Relaxed crystal structures

LiCeGe (P-62m), relaxed in r2SCAN:
{"group": "P-62m", "cell": {"a": 7.358, "c": 4.413}, "sites": [["Ce", "3f", 0.4195, 0, 0], ["Ge", "1a", 0, 0, 0], ["Ge", "2d", "1/3", "2/3", 0.5], ["Li", "3g", 0.7692, 0, 0.5]]}

CeRhSn (P-62m), relaxed in r2SCAN:
{"group": "P-62m", "cell": {"a": 7.463, "c": 4.093}, "sites": [["Ce", "3f", 0.4153, 0, 0], ["Rh", "1a", 0, 0, 0], ["Rh", "2d", "1/3", "2/3", 0.5], ["Sn", "3g", 0.7502, 0, 0.5]]}

CeCoSi (P-62m), relaxed in r2SCAN:
{"group": "P-62m", "cell": {"a": 6.687, "c": 3.838}, "sites": [["Ce", "3f", 0.4273, 0, 0], ["Co", "1a", 0, 0, 0], ["Co", "2d", "1/3", "2/3", 0.5], ["Si", "3g", 0.7716, 0, 0.5]]}

CeNiBe (P-62m), relaxed in PBE:
{"group": "P-62m", "cell": {"a": 6.483, "c": 3.983}, "sites": [["Ce", "3f", 0.4249, 0, 0], ["Ni", "1a", 0, 0, 0], ["Ni", "2d", "1/3", "2/3", 0.5], ["Be", "3g", 0.798, 0, 0.5]]}

LiCeB (P-62m), relaxed in r2SCAN:
{"group": "P-62m", "cell": {"a": 6.542, "c": 3.923}, "sites": [["Ce", "3f", 0.4168, 0, 0], ["B", "1a", 0, 0, 0], ["B", "2d", "1/3", "2/3", 0.5], ["Li", "3g", 0.7728, 0, 0.5]]}

Ce3Ni2Al3B (P-62m), relaxed in r2SCAN:
{"group": "P-62m", "cell": {"a": 7.257, "c": 3.626}, "sites": [["Ce", "3f", 0.4101, 0, 0], ["B", "1a", 0, 0, 0], ["Ni", "2d", "1/3", "2/3", 0.5], ["Al", "3g", 0.7816, 0, 0.5]]}

Li3Ce3RuSi2 (Amm2), relaxed in r2SCAN:
{"group": "Amm2", "cell": {"a": 4.297, "b": 12.741, "c": 7.197}, "sites": [["Li", "2a", 0, 0, 0], ["Li", "4d", 0, 0.1274, 0.3722], ["Ce", "2b", 0.5, 0, 0.6105], ["Ce", "4e", 0.5, 0.2013, 0.0406], ["Ru", "2b", 0.5, 0, 0.3086], ["Si", "4d", 0, 0.1661, 0.7465]]}

Li3Ce3BeB2 (P-62m), relaxed in r2SCAN:
{"group": "P-62m", "cell": {"a": 6.836, "c": 3.856}, "sites": [["Ce", "3f", 0.4371, 0, 0], ["Be", "1a", 0, 0, 0], ["B", "2d", "1/3", "2/3", 0.5], ["Li", "3g", 0.7608, 0, 0.5]]}

CeBeB (P-62m), relaxed in r2SCAN:
{"group": "P-62m", "cell": {"a": 6.644, "c": 3.493}, "sites": [["Ce", "3f", 0.4222, 0, 0], ["B", "1a", 0, 0, 0], ["B", "2d", "1/3", "2/3", 0.5], ["Be", "3g", 0.8135, 0, 0.5]]}
